Relaxed surfaces of La3Al2 (Imm2)

Miller indices refer to the conventional cell with roughly a = 5.2 Å, b = 7.2 Å, c = 7.8 Å. A slab's termination, or an adsorbate's site, needn't be the most stable one. Unless it was free, the lattice is the bulk crystal's, which may come from another functional.

A (001) slab (8 Al and 12 La atoms), relaxed in r2SCAN with the first 8 atoms held:
20
Lattice="5.1871 0 0 0 7.218 0 0 0 30.5389" pbc="T T F"
La 2.594 3.609 13.06
Al 0 1.331 13.365
Al 0 5.887 13.365
La 2.594 0 14.897
La 0 3.609 15.642
La 0 0 16.972
Al 2.594 2.278 17.277
Al 2.594 4.94 17.277
La 0 3.609 7.868
Al 2.594 2.265 9.451
Al 2.594 4.953 9.451
La 0 0 9.597
La 0 3.609 10.968
La 2.594 0 11.805
La 0 3.609 18.736
La 2.594 0 19.61
La 2.594 3.609 20.975
Al 0 1.358 21.143
Al 0 5.86 21.143
La 2.594 0 22.67

A (001) slab (16 Al and 24 La atoms), relaxed in r2SCAN with the first 18 atoms held:
40
Lattice="5.1871 0 0 0 14.4361 0 0 0 31.2846" pbc="T T F"
La 2.594 3.609 13.06
La 2.594 10.827 13.06
Al 0 1.331 13.365
Al 0 5.887 13.365
Al 0 8.549 13.365
Al 0 13.105 13.365
La 2.594 0 14.897
La 2.594 7.218 14.897
La 0 3.609 15.642
La 0 10.827 15.642
La 0 0 16.972
La 0 7.218 16.972
Al 2.594 2.278 17.277
Al 2.594 4.94 17.277
Al 2.594 9.496 17.277
Al 2.594 12.158 17.277
La 0 3.609 18.808
La 0 10.827 18.808
La 0 3.609 7.886
Al 2.594 2.263 9.453
Al 2.594 4.955 9.453
Al 2.594 9.507 9.636
Al 2.594 12.147 9.636
La 0 0.004 9.669
La 0 7.214 9.669
La 0 10.827 10.84
La 0 3.609 10.983
La 2.594 7.245 11.783
La 2.594 14.409 11.783
La 2.594 0.071 19.62
La 2.594 7.147 19.62
La 2.594 10.827 20.741
Al 0 1.34 21.235
La 2.594 3.609 21.152
Al 0 5.878 21.235
Al 0 8.582 21.165
Al 0 13.072 21.165
La 2.594 7.48 22.781
La 2.594 14.174 22.781
La 0 10.827 23.328

A (011) slab (12 Al and 18 La atoms), relaxed in r2SCAN with the first 12 atoms held:
30
Lattice="5.9202 0 0 1.3754 9.3257 0 0 0 31.5541" pbc="T T F"
La 5.022 2.448 13.125
La 2.75 7.11 13.125
La 1.944 0.947 14.876
La 5.592 5.61 14.876
Al 2.699 4.2 15.006
Al 6.347 8.863 15.006
La 4.035 1.967 17.022
Al 1.076 3.41 16.962
La 1.763 6.629 17.022
Al 4.724 8.072 16.962
La 0.622 0.303 18.429
La 4.27 4.966 18.429
La 0.127 0.054 8.917
La 6.173 3.239 9.532
La 4.081 7.472 9.53
Al 3.266 1.553 9.577
Al 1.202 6.364 9.873
Al 1.718 0.868 11.613
La 2.535 4.092 11.696
Al 5.476 5.513 11.722
La 6.09 8.76 11.796
Al 4.178 2.072 20.167
La 4.878 8.106 20.169
La 1.176 3.503 20.253
Al 2.003 6.72 20.293
Al 2.581 1.252 22.075
La 3.482 4.383 22.331
La 5.617 0.11 22.357
Al 6.44 6.06 22.392
La 3.675 7.568 22.942

A (101) slab (16 Al and 24 La atoms), relaxed in r2SCAN with the first 22 atoms held:
40
Lattice="7.218 0 0 0 9.3859 0 0 0 32.932" pbc="T T F"
La 0 3.05 12.143
La 3.609 7.743 12.143
La 3.609 1.52 13.158
La 0 6.213 13.158
Al 2.278 4.229 14.473
Al 4.94 4.229 14.473
Al 1.331 8.922 14.473
Al 5.887 8.922 14.473
La 0 2.332 15.731
La 3.609 7.025 15.731
La 3.609 1.224 16.466
La 0 5.917 16.466
La 3.609 4.387 17.481
La 0 9.08 17.481
Al 1.331 2.403 18.796
Al 5.887 2.403 18.796
Al 2.278 7.096 18.796
Al 4.94 7.096 18.796
La 3.609 0.506 20.054
La 0 5.198 20.054
La 3.609 4.091 20.789
La 0 8.784 20.789
La 0 8.63 8.547
La 3.609 7.966 8.749
La 0 3.388 8.869
Al 2.242 1.252 10.129
Al 4.976 1.252 10.129
Al 1.331 6.114 10.145
Al 5.887 6.114 10.145
La 3.609 4.156 11.235
La 0 8.881 11.553
La 3.609 7.267 21.724
La 0 2.548 22.012
Al 2.268 0.516 23.109
Al 4.95 0.516 23.109
Al 1.384 5.406 23.093
Al 5.834 5.406 23.093
La 3.609 3.226 24.286
La 0 8.05 24.395
La 3.609 7.347 24.717

A (112) slab (10 Al and 15 La atoms), relaxed in r2SCAN with the first 7 atoms held:
25
Lattice="5.9202 0 0 -2.1278 8.6301 0 0 0 28.1617" pbc="T T F"
Al -0.308 3.388 11.743
Al 2.469 0.262 13.552
La -0.995 5.891 13.77
La 2.418 3.714 13.857
La 5.496 1.454 14.316
Al 1.964 7.066 14.609
Al 4.741 3.94 16.418
La 4.136 7.12 7.909
Al 1.55 1.416 8.118
La 4.59 2.524 8.459
La 1.246 4.714 8.902
Al 1.127 8.192 8.904
Al 4.041 5.193 10.546
La 0.019 0.076 11.002
La 2.652 2.155 10.991
La 1.118 6.443 11.534
La 3.35 0.912 16.572
La -1.436 7.254 17.044
La 1.78 5.087 17.075
Al 0.369 2.084 17.616
La 3.159 2.546 19.249
Al 1.191 7.725 19.175
La -0.144 4.759 19.609
Al 2.903 5.87 19.944
La 0.287 0.139 20.224

A (103) slab (12 Al and 18 La atoms), relaxed in r2SCAN with the first 10 atoms held:
30
Lattice="7.218 0 0 -3.609 8.7084 0 0 0 28.476" pbc="T T F"
La 0 1.257 12.479
Al -2.278 6.914 12.775
Al 2.278 6.914 12.775
La 3.609 3.909 12.978
La 3.609 0.66 13.667
La 0 5.891 14.809
Al 1.331 2.84 15.104
Al 5.887 2.84 15.104
La 3.609 8.543 15.308
La 3.609 5.294 15.997
La 3.609 0.694 7.85
La 0 3.422 8.24
Al -1.271 6.418 8.349
Al 1.271 6.418 8.349
La 3.609 8.538 9.608
La 3.609 5.17 10.013
Al 2.249 2.237 10.394
Al 4.969 2.237 10.394
La 0 8.009 10.763
La 0 4.713 11.336
La 3.609 1.716 17.103
La 0 4.466 17.537
Al -1.37 7.413 17.598
Al 1.37 7.413 17.598
La 0 1.255 18.305
Al 2.305 3.49 19.432
Al 4.913 3.49 19.432
La 3.609 6.384 19.75
La 3.609 0.4 19.982
La 0 5.513 20.375

A (013) slab (12 Al and 18 La atoms), relaxed in r2SCAN with the first 10 atoms held:
30
Lattice="5.1871 0 0 2.5936 11.5118 0 0 0 29.4495" pbc="T T F"
Al 2.594 2.171 12.725
La 2.594 7.591 13.188
La 2.594 11.437 13.212
La 5.187 3.943 13.712
Al 5.187 9.398 14.272
Al 5.187 6.894 15.177
La 2.594 0.802 15.64
La 2.594 4.648 15.664
La 2.594 8.667 16.165
Al 5.187 2.61 16.725
Al 5.187 4.477 8.244
La 5.187 9.458 8.314
La 2.594 6.14 8.683
La 2.594 2.274 8.775
Al 2.594 11.462 9.31
Al 2.594 8.953 10.264
La 5.187 2.882 10.814
La 5.187 6.813 11.246
La 5.187 10.739 11.203
Al 2.594 4.671 11.737
Al 5.187 0.1 17.715
La 5.187 5.558 18.158
La 5.187 9.482 18.155
La 2.594 1.914 18.528
Al 2.594 7.391 19.184
Al 2.594 4.838 20.095
La 5.187 2.537 20.604
La 2.594 10.189 20.765
Al 2.594 0.351 21.135
La 5.187 6.8 21.062
